Relaxed structures from a DFT study of Ru on Mo's site in free-standing monolayer 2H-MoTe2

They can include metastable forms and reference structures, such as a clean host or a free molecule. Learned potentials proposed many of the starting structures, and made any amorphous part.

A slab (Mo35RuTe72, charge -2, net moment 4 μB), relaxed in r2SCAN+rVV10:
108
Lattice="21.2375 0 0 -10.6187 18.3922 0 0 0 20" pbc="T T F"
Te 1.774 5.216 8.129
Te 6.989 14.25 8.127
Te -7.009 14.286 8.136
Te -5.256 17.323 8.137
Te 7.064 2.029 8.218
Te 10.621 2.044 8.208
Te 14.169 2.036 8.215
Te 17.717 2.036 8.202
Te -1.75 5.129 8.215
Te 5.297 5.113 8.212
Te 8.841 5.105 8.218
Te 12.391 5.11 8.21
Te 15.942 5.107 8.216
Te -3.534 8.18 8.203
Te -0.004 8.206 8.209
Te 3.54 8.195 8.211
Te 7.078 8.177 8.204
Te 10.62 8.186 8.217
Te 14.161 8.176 8.208
Te -5.298 11.232 8.213
Te -1.762 11.244 8.2
Te 1.761 11.246 8.198
Te 5.292 11.231 8.21
Te 8.84 11.251 8.211
Te 12.396 11.264 8.217
Te -3.517 14.294 8.219
Te 0.002 14.3 8.2
Te 3.511 14.295 8.208
Te 5.306 17.346 8.214
Te -1.756 17.368 8.213
Te 1.77 17.366 8.202
Te 3.495 2.029 8.264
Te 0.049 2.088 8.254
Te 10.611 14.353 8.263
Te 8.839 17.31 8.254
Te -8.942 17.427 8.382
Mo 10.633 0.001 10.002
Ru 21.032 0.123 9.998
Mo -1.774 3.091 9.999
Mo 5.316 3.082 10.002
Mo 8.848 3.051 10.002
Mo 12.392 3.066 10.001
Mo 15.946 3.057 10
Mo 1.772 3.311 10.001
Mo 7.068 6.142 10.002
Mo 10.621 6.132 10.002
Mo 14.161 6.132 10.001
Mo -3.527 6.151 10.001
Mo 0.036 6.173 10.001
Mo 3.518 6.157 10.002
Mo -5.301 9.187 10.002
Mo -1.776 9.214 10.002
Mo 1.766 9.223 10.002
Mo 5.311 9.196 10.002
Mo 8.835 9.203 10.002
Mo 12.402 9.207 10.002
Mo -3.519 12.246 10.002
Mo -7.046 12.287 10.001
Mo 0.002 12.262 10.002
Mo 3.515 12.254 10.001
Mo 7.046 12.271 10
Mo 10.609 12.25 10.001
Mo -8.681 15.216 10
Mo 8.638 15.204 9.999
Mo -5.292 15.319 10.002
Mo -1.744 15.32 10.002
Mo 1.753 15.326 10.001
Mo 5.293 15.276 9.999
Mo -6.898 18.304 10.001
Mo -3.544 18.355 10.002
Mo 3.531 18.374 10
Mo 7.059 18.388 9.998
Te -8.945 17.427 11.616
Te 3.494 2.029 11.738
Te 0.048 2.086 11.744
Te 10.61 14.354 11.736
Te 8.84 17.311 11.742
Te 7.064 2.028 11.787
Te 10.622 2.044 11.795
Te 14.17 2.036 11.785
Te 17.718 2.035 11.796
Te -1.75 5.127 11.786
Te 5.296 5.113 11.792
Te 8.841 5.105 11.786
Te 12.392 5.11 11.793
Te 15.942 5.106 11.785
Te -3.534 8.179 11.8
Te -0.004 8.205 11.794
Te 3.54 8.195 11.793
Te 7.078 8.177 11.8
Te 10.62 8.187 11.786
Te 14.161 8.176 11.795
Te -5.298 11.232 11.791
Te -1.762 11.243 11.804
Te 1.761 11.247 11.806
Te 5.292 11.232 11.792
Te 8.84 11.252 11.791
Te 12.395 11.264 11.785
Te -3.518 14.295 11.785
Te 0.003 14.3 11.803
Te 3.513 14.296 11.793
Te 5.307 17.347 11.784
Te -1.756 17.368 11.791
Te 1.771 17.366 11.799
Te 1.774 5.215 11.873
Te -7.011 14.286 11.866
Te 6.99 14.251 11.872
Te -5.257 17.323 11.867

A slab (Mo35RuTe72, charge -2), relaxed in r2SCAN+rVV10:
108
Lattice="21.2375 0 0 -10.6187 18.3922 0 0 0 20" pbc="T T F"
Te -7.004 14.285 8.099
Te 8.718 17.328 8.13
Te 3.573 2.046 8.168
Te 7.086 2.025 8.224
Te 10.619 2.044 8.214
Te 14.151 2.046 8.198
Te 17.693 2.051 8.194
Te -1.753 5.097 8.181
Te 1.783 5.117 8.171
Te 5.309 5.116 8.228
Te 8.852 5.116 8.203
Te 12.39 5.121 8.213
Te 15.941 5.111 8.229
Te -3.525 8.167 8.203
Te 0.009 8.153 8.229
Te 3.545 8.178 8.195
Te 7.087 8.186 8.209
Te 10.627 8.202 8.218
Te 14.164 8.19 8.201
Te -5.282 11.229 8.209
Te -1.755 11.226 8.193
Te 1.765 11.227 8.201
Te 5.301 11.236 8.218
Te 8.855 11.267 8.197
Te 12.408 11.295 8.238
Te -3.531 14.3 8.232
Te 0 14.289 8.205
Te 3.509 14.288 8.195
Te 7.02 14.282 8.182
Te -5.305 17.353 8.181
Te -1.767 17.359 8.195
Te 1.753 17.362 8.207
Te 5.275 17.361 8.235
Te 10.605 14.394 8.273
Te 0.042 1.958 8.351
Te -8.97 17.402 8.422
Mo 14.118 0.013 10
Mo 17.68 0.024 10
Mo 3.662 0.076 10
Mo 15.92 3.043 10
Mo 1.921 3.141 10
Mo 5.308 3.054 10
Mo 8.857 3.076 10
Mo 12.397 3.07 10
Mo 19.419 3.109 10
Mo -3.494 6.135 10
Mo 0.01 6.082 10
Mo 7.096 6.144 10
Mo 10.615 6.142 10
Mo 3.51 6.158 10
Mo 14.158 6.153 10
Mo -5.295 9.18 10
Mo -1.769 9.199 10
Mo 1.791 9.195 10
Mo 5.303 9.188 10
Mo 8.846 9.227 10
Mo 12.411 9.217 10
Mo -3.506 12.231 10
Mo 0 12.243 10
Mo -6.998 12.324 10
Mo 3.515 12.258 10
Mo 7.076 12.267 10
Mo 10.587 12.294 10
Mo -8.65 15.157 10
Mo -5.341 15.315 10
Mo -1.744 15.33 10
Mo 1.761 15.312 10
Mo 5.267 15.275 10
Mo 8.69 15.381 10
Mo -3.528 18.341 10
Ru 10.237 18.297 10
Mo -0.012 18.38 10
Te 0.043 1.958 11.649
Te -8.97 17.402 11.578
Te 10.605 14.394 11.727
Te 3.573 2.046 11.832
Te 7.086 2.025 11.776
Te 10.619 2.044 11.786
Te 14.151 2.046 11.802
Te 17.693 2.051 11.806
Te -1.753 5.097 11.819
Te 1.783 5.117 11.829
Te 5.309 5.116 11.773
Te 8.852 5.116 11.797
Te 12.39 5.121 11.788
Te 15.941 5.111 11.771
Te -3.525 8.167 11.797
Te 0.009 8.153 11.771
Te 3.545 8.178 11.805
Te 7.087 8.186 11.792
Te 10.627 8.202 11.782
Te 14.164 8.19 11.799
Te -5.282 11.229 11.791
Te -1.755 11.226 11.807
Te 1.765 11.227 11.799
Te 5.301 11.236 11.782
Te 8.855 11.267 11.804
Te 12.408 11.295 11.762
Te -3.531 14.3 11.768
Te 0 14.289 11.795
Te 3.509 14.288 11.806
Te 7.02 14.282 11.818
Te -5.306 17.353 11.819
Te -1.767 17.359 11.805
Te 1.753 17.362 11.793
Te 5.275 17.361 11.765
Te -7.004 14.285 11.901
Te 8.718 17.328 11.87

A slab (Mo35RuTe72, charge -2, net moment 2 μB), relaxed in HSE06:
108
Lattice="21.0747 0 0 -10.5374 18.2512 0 0 0 20" pbc="T T F"
Te 1.746 5.167 8.116
Te -5.2 17.171 8.123
Te 7.011 1.98 8.238
Te 10.531 2.022 8.216
Te 14.041 2.028 8.208
Te 17.561 2.032 8.207
Te -1.745 5.079 8.196
Te 5.225 5.083 8.24
Te 8.753 5.057 8.219
Te 12.281 5.069 8.219
Te 15.811 5.069 8.233
Te -3.51 8.113 8.211
Te 0 8.129 8.236
Te 7.019 8.117 8.211
Te 10.528 8.115 8.225
Te 14.044 8.111 8.209
Te 3.51 8.152 8.203
Te -5.255 11.139 8.218
Te -1.744 11.153 8.201
Te 1.757 11.168 8.204
Te 5.265 11.162 8.22
Te 8.781 11.163 8.206
Te 12.299 11.173 8.23
Te -6.97 14.175 8.155
Te -3.488 14.18 8.235
Te 0.016 14.184 8.207
Te 3.501 14.192 8.201
Te 6.991 14.181 8.202
Te 10.531 14.235 8.249
Te -1.727 17.213 8.202
Te 1.753 17.23 8.212
Te 5.243 17.233 8.229
Te 8.69 17.204 8.155
Te 3.484 2.009 8.272
Te 0.056 1.976 8.366
Te -8.839 17.306 8.398
Mo 14.025 0.007 10
Mo 17.553 -0.001 10
Mo 5.273 3.043 10
Mo 8.783 3.025 10
Mo 12.294 3.037 10
Mo 15.796 3.021 10
Mo 19.268 3.095 10
Mo 1.809 3.308 10
Mo -3.487 6.096 10
Mo 0.014 6.079 10
Mo 7.013 6.104 10
Mo 10.518 6.076 10
Mo 14.038 6.091 10
Mo 3.427 6.157 10
Mo -1.769 9.148 10
Mo 5.268 9.137 10
Mo 8.767 9.143 10
Mo 12.301 9.128 10
Mo 15.803 9.109 10
Mo 1.773 9.166 10
Mo -3.487 12.138 10
Mo -6.99 12.184 10
Mo 0.006 12.164 10
Mo 3.5 12.182 10
Mo 7.027 12.171 10
Mo 10.518 12.169 10
Mo -8.654 15.099 10
Mo -5.262 15.202 10
Mo -1.71 15.202 10
Mo 1.763 15.2 10
Mo 5.243 15.183 10
Mo 8.685 15.245 10
Mo -3.494 18.139 10
Ru 10.224 18.142 10
Mo -6.779 18.165 10
Mo 0.007 18.24 10
Te 0.056 1.976 11.633
Te -8.839 17.306 11.601
Te 3.484 2.009 11.728
Te 7.011 1.98 11.762
Te 10.531 2.022 11.785
Te 14.042 2.028 11.793
Te 17.561 2.032 11.793
Te -1.745 5.079 11.804
Te 5.224 5.083 11.761
Te 8.753 5.057 11.781
Te 12.281 5.069 11.782
Te 15.811 5.069 11.767
Te -3.51 8.113 11.789
Te 0 8.128 11.764
Te 7.019 8.117 11.789
Te 10.528 8.115 11.775
Te 14.044 8.111 11.791
Te 3.51 8.151 11.797
Te -5.256 11.14 11.783
Te -1.744 11.153 11.8
Te 1.757 11.168 11.796
Te 5.265 11.162 11.78
Te 8.781 11.164 11.794
Te 12.299 11.173 11.77
Te -6.97 14.175 11.845
Te -3.488 14.18 11.765
Te 0.016 14.185 11.793
Te 3.501 14.192 11.799
Te 6.991 14.181 11.798
Te 10.531 14.236 11.751
Te -1.727 17.213 11.798
Te 1.753 17.23 11.789
Te 5.244 17.233 11.77
Te 8.69 17.204 11.844
Te 1.746 5.166 11.884
Te -5.2 17.171 11.877

A slab (Mo35RuTe72, charge -2), relaxed in HSE06:
108
Lattice="21.0747 0 0 -10.5374 18.2512 0 0 0 20" pbc="T T F"
Te -6.944 14.171 8.097
Te 8.636 17.197 8.133
Te 3.551 2.034 8.174
Te 7.033 2.012 8.233
Te 10.536 2.033 8.222
Te 14.036 2.035 8.203
Te 17.549 2.041 8.199
Te -1.744 5.056 8.187
Te 1.768 5.074 8.181
Te 5.268 5.083 8.235
Te 8.783 5.083 8.209
Te 12.292 5.089 8.219
Te 15.813 5.077 8.238
Te -3.5 8.106 8.211
Te 0.007 8.087 8.238
Te 3.515 8.117 8.2
Te 7.031 8.128 8.215
Te 10.543 8.148 8.228
Te 14.052 8.133 8.205
Te -5.237 11.141 8.214
Te -1.742 11.139 8.198
Te 1.748 11.14 8.208
Te 5.256 11.151 8.228
Te 8.782 11.186 8.198
Te -3.505 14.192 8.243
Te -0.003 14.179 8.213
Te 3.474 14.179 8.198
Te 6.95 14.17 8.185
Te -5.267 17.222 8.191
Te -1.755 17.228 8.198
Te 1.731 17.231 8.213
Te 5.223 17.23 8.248
Te 12.312 11.222 8.251
Te 10.509 14.299 8.296
Te 0.04 1.933 8.364
Te -8.91 17.265 8.44
Mo 13.996 0.019 10
Mo 17.536 0.033 10
Mo 3.633 0.085 10
Mo 5.268 3.036 10
Mo 15.791 3.022 10
Mo 1.911 3.111 10
Mo 8.79 3.06 10
Mo 12.3 3.053 10
Mo 19.261 3.085 10
Mo 0.005 6.03 10
Mo -3.468 6.089 10
Mo 3.483 6.116 10
Mo 7.043 6.103 10
Mo 10.531 6.1 10
Mo 14.044 6.114 10
Mo -5.258 9.11 10
Mo -1.756 9.13 10
Mo 1.777 9.124 10
Mo 5.259 9.116 10
Mo 8.773 9.166 10
Mo 12.318 9.151 10
Mo -3.475 12.133 10
Mo -0.003 12.146 10
Mo -6.93 12.232 10
Mo 3.48 12.168 10
Mo 7.019 12.174 10
Mo 10.491 12.204 10
Mo -8.565 15.022 10
Mo -5.303 15.199 10
Mo -1.729 15.219 10
Mo 1.745 15.197 10
Mo 5.215 15.152 10
Mo 8.586 15.278 10
Ru 10.137 18.145 10.001
Mo -3.498 18.2 10
Mo -0.019 18.242 10
Te 0.04 1.934 11.636
Te -8.91 17.266 11.561
Te 12.312 11.222 11.749
Te 10.509 14.299 11.704
Te 3.551 2.034 11.825
Te 7.033 2.012 11.766
Te 10.536 2.033 11.778
Te 14.036 2.035 11.797
Te 17.549 2.041 11.801
Te -1.744 5.056 11.813
Te 1.768 5.074 11.819
Te 5.268 5.083 11.764
Te 8.783 5.083 11.791
Te 12.292 5.089 11.781
Te 15.813 5.077 11.761
Te -3.5 8.106 11.789
Te 0.007 8.087 11.762
Te 3.515 8.117 11.8
Te 7.031 8.128 11.785
Te 10.543 8.148 11.772
Te 14.052 8.133 11.795
Te -5.237 11.141 11.786
Te -1.741 11.139 11.802
Te 1.748 11.14 11.792
Te 5.256 11.151 11.772
Te 8.782 11.186 11.802
Te -3.505 14.192 11.757
Te -0.003 14.179 11.787
Te 3.473 14.179 11.802
Te 6.95 14.17 11.816
Te -5.267 17.222 11.809
Te -1.755 17.228 11.801
Te 1.731 17.231 11.787
Te 5.223 17.23 11.752
Te -6.944 14.171 11.903
Te 8.636 17.197 11.867

A slab (Mo35RuTe72, charge -2, net moment 4 μB), relaxed in HSE06:
108
Lattice="21.0747 0 0 -10.5374 18.2512 0 0 0 20" pbc="T T F"
Te 1.762 5.188 8.134
Te 6.924 14.13 8.125
Te -6.947 14.169 8.135
Te -5.208 17.184 8.138
Te 7.012 2.01 8.228
Te 10.54 2.026 8.217
Te 14.059 2.018 8.224
Te 17.581 2.018 8.207
Te -1.735 5.092 8.225
Te 5.256 5.076 8.223
Te 8.774 5.063 8.23
Te 12.296 5.068 8.218
Te 15.821 5.066 8.225
Te -3.506 8.116 8.212
Te -0.005 8.145 8.221
Te 3.512 8.135 8.223
Te 7.023 8.11 8.212
Te 10.539 8.119 8.227
Te 14.054 8.108 8.216
Te -5.255 11.14 8.221
Te 5.246 11.139 8.219
Te -1.749 11.155 8.212
Te 1.744 11.158 8.208
Te 8.769 11.159 8.216
Te 12.304 11.171 8.222
Te -3.486 14.18 8.227
Te 0 14.186 8.211
Te 3.478 14.181 8.215
Te -1.74 17.232 8.223
Te 1.753 17.23 8.209
Te 5.258 17.209 8.219
Te 3.47 2.015 8.278
Te 0.05 2.078 8.262
Te 10.528 14.238 8.27
Te 8.762 17.169 8.255
Te -8.887 17.299 8.398
Mo 10.553 0 10.004
Ru 20.842 0.13 9.993
Mo 8.783 3.023 10.005
Mo 12.296 3.04 10.003
Mo 15.825 3.03 9.999
Mo -1.762 3.069 9.998
Mo 5.282 3.061 10.005
Mo 1.76 3.305 10.001
Mo -3.5 6.105 10.003
Mo 0.036 6.13 10.005
Mo 3.493 6.114 10.006
Mo 7.014 6.095 10.006
Mo 10.541 6.081 10.004
Mo 14.052 6.081 10.003
Mo -5.261 9.111 10.004
Mo -1.764 9.143 10.007
Mo 5.273 9.123 10.005
Mo 8.766 9.128 10.002
Mo 12.31 9.132 10.002
Mo 1.751 9.154 10.008
Mo -3.492 12.149 10.005
Mo 10.528 12.145 9.996
Mo -6.991 12.187 10
Mo 0.001 12.166 10.007
Mo 3.484 12.156 10.004
Mo 6.988 12.168 9.998
Mo -8.6 15.088 9.994
Mo 8.555 15.074 9.993
Mo -5.246 15.195 10.001
Mo -1.731 15.2 10.005
Mo 1.736 15.207 10.003
Mo 5.245 15.154 9.997
Mo -6.831 18.154 9.999
Mo -3.513 18.21 10.004
Mo 3.499 18.229 9.999
Mo 6.998 18.241 9.994
Te -8.891 17.297 11.593
Te 3.468 2.012 11.725
Te 0.048 2.073 11.734
Te 10.527 14.241 11.717
Te 8.761 17.167 11.731
Te 7.011 2.009 11.781
Te 10.543 2.025 11.791
Te 14.063 2.016 11.777
Te 17.583 2.013 11.786
Te -1.737 5.087 11.78
Te 5.256 5.074 11.788
Te 8.775 5.063 11.781
Te 12.298 5.067 11.789
Te 15.821 5.062 11.778
Te -3.509 8.114 11.798
Te -0.006 8.143 11.793
Te 3.514 8.135 11.791
Te 7.026 8.112 11.797
Te 10.539 8.121 11.779
Te 14.052 8.108 11.79
Te -5.259 11.142 11.785
Te 5.25 11.143 11.787
Te -1.751 11.156 11.801
Te 1.747 11.16 11.804
Te 8.771 11.163 11.781
Te 12.301 11.174 11.776
Te -3.49 14.181 11.781
Te 0.002 14.189 11.8
Te 3.483 14.184 11.787
Te -1.74 17.233 11.786
Te 1.757 17.231 11.795
Te 5.262 17.209 11.774
Te 1.76 5.184 11.875
Te 6.928 14.134 11.866
Te -6.953 14.171 11.862
Te -5.212 17.184 11.865

A slab (Mo35RuTe72, charge -2, net moment 2 μB), relaxed in HSE06:
108
Lattice="21.0747 0 0 -10.5374 18.2512 0 0 0 20" pbc="T T F"
Te 1.763 5.198 8.129
Te 6.947 14.137 8.145
Te -5.222 17.187 8.133
Te 7.007 2.008 8.224
Te 10.54 2.025 8.211
Te 14.063 2.019 8.224
Te 17.586 2.02 8.212
Te -1.735 5.103 8.221
Te 5.253 5.074 8.217
Te 8.773 5.059 8.225
Te 12.298 5.065 8.216
Te 15.824 5.065 8.222
Te -3.506 8.121 8.208
Te 3.514 8.143 8.217
Te 7.023 8.108 8.209
Te 10.54 8.112 8.221
Te 14.057 8.105 8.214
Te -0.003 8.155 8.212
Te -5.254 11.142 8.213
Te 5.25 11.143 8.21
Te 8.768 11.149 8.221
Te -1.749 11.163 8.206
Te 1.748 11.168 8.203
Te 12.309 11.161 8.227
Te -6.967 14.173 8.153
Te -3.497 14.186 8.227
Te 0.002 14.195 8.204
Te 3.493 14.19 8.219
Te 10.531 14.195 8.245
Te -1.744 17.235 8.22
Te 1.757 17.234 8.208
Te 5.268 17.216 8.217
Te 3.461 2.013 8.278
Te 0.047 2.096 8.262
Te 8.771 17.164 8.268
Te -8.912 17.297 8.412
Mo 10.552 0.003 10
Ru 20.829 0.164 10.001
Mo 8.782 3.019 10
Mo 12.295 3.038 10
Mo 15.828 3.033 10
Mo -1.761 3.085 10
Mo 5.277 3.061 10
Mo 1.759 3.318 10
Mo -3.5 6.111 10
Mo 0.038 6.143 10
Mo 3.494 6.122 10
Mo 7.011 6.091 10
Mo 10.541 6.078 10
Mo 14.057 6.077 10
Mo -5.26 9.118 10
Mo -1.761 9.15 10
Mo 5.275 9.13 10
Mo 8.77 9.116 10
Mo 12.309 9.12 10
Mo 1.751 9.163 10
Mo -3.497 12.149 10
Mo 10.529 12.138 10
Mo -6.981 12.181 10
Mo 0.002 12.176 10
Mo 3.494 12.159 10
Mo 6.984 12.162 10
Mo -8.655 15.073 10
Mo 8.615 15.055 10
Mo -5.259 15.207 10
Mo -1.732 15.204 10
Mo 1.74 15.211 10
Mo 5.262 15.171 10
Mo -6.838 18.15 10
Mo -3.523 18.208 10
Mo 3.507 18.23 10
Mo 7.001 18.241 10
Te -8.912 17.296 11.589
Te 3.461 2.013 11.722
Te 0.047 2.096 11.738
Te 8.77 17.164 11.732
Te 7.007 2.009 11.776
Te 10.54 2.025 11.789
Te 14.063 2.019 11.776
Te 17.587 2.02 11.787
Te -1.735 5.103 11.779
Te 5.253 5.075 11.783
Te 8.773 5.059 11.775
Te 12.298 5.065 11.784
Te 15.824 5.065 11.778
Te -3.506 8.121 11.792
Te 3.514 8.143 11.783
Te 7.023 8.108 11.791
Te 10.54 8.112 11.78
Te 14.057 8.105 11.786
Te -0.004 8.155 11.788
Te -5.254 11.142 11.788
Te 5.25 11.143 11.79
Te 8.768 11.149 11.78
Te -1.749 11.163 11.794
Te 1.748 11.168 11.797
Te 12.309 11.161 11.773
Te -6.967 14.173 11.848
Te -3.497 14.186 11.773
Te 0.002 14.195 11.796
Te 3.493 14.19 11.781
Te 10.531 14.195 11.756
Te -1.744 17.235 11.781
Te 1.757 17.234 11.792
Te 5.268 17.216 11.782
Te 1.763 5.199 11.871
Te 6.947 14.137 11.855
Te -5.222 17.187 11.868

A slab (Mo35RuTe72, charge +2), relaxed in HSE06:
108
Lattice="21.0747 0 0 -10.5374 18.2512 0 0 0 20" pbc="T T F"
Te 3.523 2.034 8.197
Te 7.027 2.031 8.212
Te 10.535 2.031 8.208
Te 14.042 2.032 8.208
Te 17.547 2.036 8.196
Te -1.76 5.07 8.206
Te 1.755 5.069 8.206
Te 5.272 5.07 8.211
Te 8.781 5.07 8.209
Te 12.289 5.07 8.21
Te 15.798 5.071 8.211
Te -3.519 8.108 8.214
Te -0.003 8.108 8.215
Te 3.514 8.107 8.212
Te 7.027 8.108 8.207
Te 10.535 8.107 8.209
Te 14.044 8.108 8.208
Te 8.781 11.145 8.207
Te 12.291 11.146 8.211
Te -5.275 11.15 8.214
Te -1.76 11.152 8.212
Te 1.755 11.151 8.212
Te 5.271 11.151 8.211
Te -7.026 14.193 8.206
Te -3.517 14.195 8.216
Te -0.002 14.196 8.212
Te 3.513 14.196 8.211
Te 7.025 14.194 8.205
Te 10.536 14.179 8.195
Te -5.271 17.237 8.207
Te -1.76 17.241 8.213
Te 1.755 17.242 8.213
Te 5.267 17.239 8.206
Te 8.805 17.251 8.245
Te -0.003 1.999 8.252
Te -8.807 17.25 8.252
Mo 3.507 0.015 10.001
Mo 7.012 0.004 10.002
Mo 10.535 0.008 10.001
Mo 14.058 0.007 9.999
Mo 17.569 0.014 9.998
Mo 1.766 3.03 10.001
Mo 5.263 3.039 10.001
Mo 8.78 3.043 10.002
Mo 12.291 3.043 10.001
Mo 15.805 3.038 10
Mo 19.303 3.033 10
Mo -0.003 6.067 10.001
Mo 3.509 6.071 10.001
Mo 7.026 6.082 10.001
Mo 10.534 6.082 10.001
Mo 14.045 6.084 10.001
Mo 17.562 6.071 10.001
Mo -1.762 9.121 10.002
Mo 1.758 9.12 10
Mo 5.274 9.12 9.999
Mo 8.78 9.123 9.999
Mo 12.291 9.121 10.001
Mo 15.795 9.12 10.002
Mo -3.519 12.165 10.002
Mo -0.003 12.166 10.001
Mo 3.516 12.168 9.999
Mo 7.035 12.172 9.998
Mo 10.533 12.169 9.999
Mo 14.039 12.173 10.001
Mo -5.285 15.216 10.001
Mo -1.761 15.214 10.001
Mo 1.758 15.213 10
Mo 5.279 15.215 9.998
Mo 8.796 15.208 9.998
Mo 12.277 15.201 10
Ru 10.532 18.249 9.999
Te -0.003 1.999 11.748
Te -8.809 17.249 11.747
Te 3.522 2.034 11.805
Te 7.027 2.031 11.792
Te 10.535 2.031 11.794
Te 14.043 2.031 11.792
Te 17.547 2.034 11.803
Te -1.759 5.069 11.796
Te 1.755 5.068 11.795
Te 5.272 5.071 11.791
Te 8.781 5.07 11.793
Te 12.288 5.07 11.792
Te 15.798 5.07 11.79
Te -3.519 8.107 11.789
Te -0.002 8.108 11.787
Te 3.515 8.107 11.788
Te 7.026 8.109 11.793
Te 10.534 8.108 11.792
Te 14.043 8.108 11.795
Te 8.78 11.146 11.79
Te 12.289 11.146 11.79
Te -5.276 11.151 11.789
Te -1.759 11.152 11.791
Te 1.757 11.152 11.788
Te 5.272 11.151 11.786
Te -7.028 14.193 11.796
Te -3.517 14.196 11.788
Te -0.001 14.197 11.789
Te 3.514 14.196 11.786
Te 7.025 14.194 11.79
Te 10.535 14.179 11.802
Te -5.271 17.237 11.796
Te -1.759 17.242 11.79
Te 1.756 17.241 11.787
Te 5.268 17.238 11.791
Te 8.804 17.251 11.751

A slab (Mo35RuTe72, charge +1, net moment 1 μB), relaxed in HSE06:
108
Lattice="21.0747 0 0 -10.5374 18.2512 0 0 0 20" pbc="T T F"
Te 7.046 2.031 8.218
Te 10.546 2.032 8.212
Te 14.046 2.027 8.205
Te 17.556 2.016 8.202
Te 3.555 2.053 8.183
Te -1.744 5.047 8.202
Te 1.768 5.089 8.179
Te 5.282 5.087 8.218
Te 8.792 5.076 8.21
Te 12.3 5.073 8.214
Te 15.813 5.063 8.222
Te -3.515 8.104 8.215
Te -0.002 8.099 8.227
Te 3.516 8.116 8.209
Te 7.033 8.117 8.212
Te 10.543 8.115 8.214
Te 14.051 8.112 8.208
Te -1.764 11.15 8.21
Te 1.747 11.149 8.213
Te 5.261 11.147 8.213
Te 8.779 11.15 8.205
Te -5.277 11.156 8.215
Te 12.291 11.162 8.222
Te -7.039 14.217 8.203
Te -3.526 14.201 8.227
Te -0.009 14.191 8.213
Te 3.496 14.186 8.206
Te 7.003 14.177 8.214
Te 10.524 14.194 8.201
Te -5.247 17.239 8.179
Te -1.751 17.239 8.209
Te 1.747 17.234 8.213
Te 5.242 17.228 8.213
Te 8.726 17.205 8.184
Te 0.043 1.953 8.315
Te -8.824 17.311 8.314
Mo 10.535 0.003 10.001
Mo 14.038 0.006 10
Mo 3.616 0.058 9.999
Mo 12.304 3.043 10.001
Mo 15.805 3.019 10
Mo 19.295 3.029 9.998
Mo 1.859 3.105 9.999
Mo 5.285 3.052 10.001
Mo 8.798 3.051 10.002
Mo 0.012 6.044 10
Mo -3.489 6.069 10.001
Mo 3.505 6.092 10.001
Mo 7.041 6.094 10.002
Mo 10.543 6.086 10.002
Mo 14.054 6.089 10.002
Mo -1.766 9.124 10.002
Mo 1.763 9.122 10.001
Mo 5.271 9.122 10.001
Mo 8.787 9.133 10.001
Mo 12.3 9.126 10.002
Mo 15.799 9.121 10.003
Mo -7.026 12.194 10.001
Mo -3.52 12.161 10.002
Mo -0.011 12.162 10.002
Mo 3.504 12.166 10
Mo 7.025 12.154 10
Mo 10.516 12.178 10
Mo -5.298 15.241 10.001
Mo -1.757 15.218 10.002
Mo 1.75 15.203 10.001
Mo 5.248 15.198 9.999
Mo 8.762 15.221 9.998
Mo 12.269 15.194 9.999
Ru 10.335 18.132 9.997
Mo -3.509 18.242 10.001
Mo 7.026 18.227 9.998
Te 0.043 1.951 11.68
Te -8.826 17.311 11.681
Te 7.045 2.031 11.784
Te 10.547 2.032 11.791
Te 14.047 2.026 11.796
Te 17.557 2.015 11.795
Te 3.554 2.053 11.816
Te -1.743 5.045 11.798
Te 1.768 5.087 11.821
Te 5.281 5.086 11.784
Te 8.791 5.076 11.794
Te 12.3 5.072 11.79
Te 15.814 5.062 11.78
Te -3.514 8.103 11.789
Te -0.002 8.098 11.776
Te 3.517 8.115 11.793
Te 7.033 8.118 11.791
Te 10.543 8.115 11.79
Te 14.05 8.112 11.796
Te -1.764 11.15 11.794
Te 1.748 11.149 11.789
Te 5.262 11.148 11.788
Te -5.278 11.156 11.789
Te 8.778 11.151 11.796
Te 12.29 11.163 11.78
Te -7.041 14.219 11.798
Te -3.527 14.202 11.776
Te -0.009 14.191 11.789
Te 3.498 14.187 11.793
Te 7.004 14.178 11.783
Te 10.523 14.196 11.796
Te -5.249 17.24 11.821
Te -1.751 17.24 11.794
Te 1.748 17.234 11.788
Te 5.244 17.228 11.784
Te 8.727 17.206 11.81
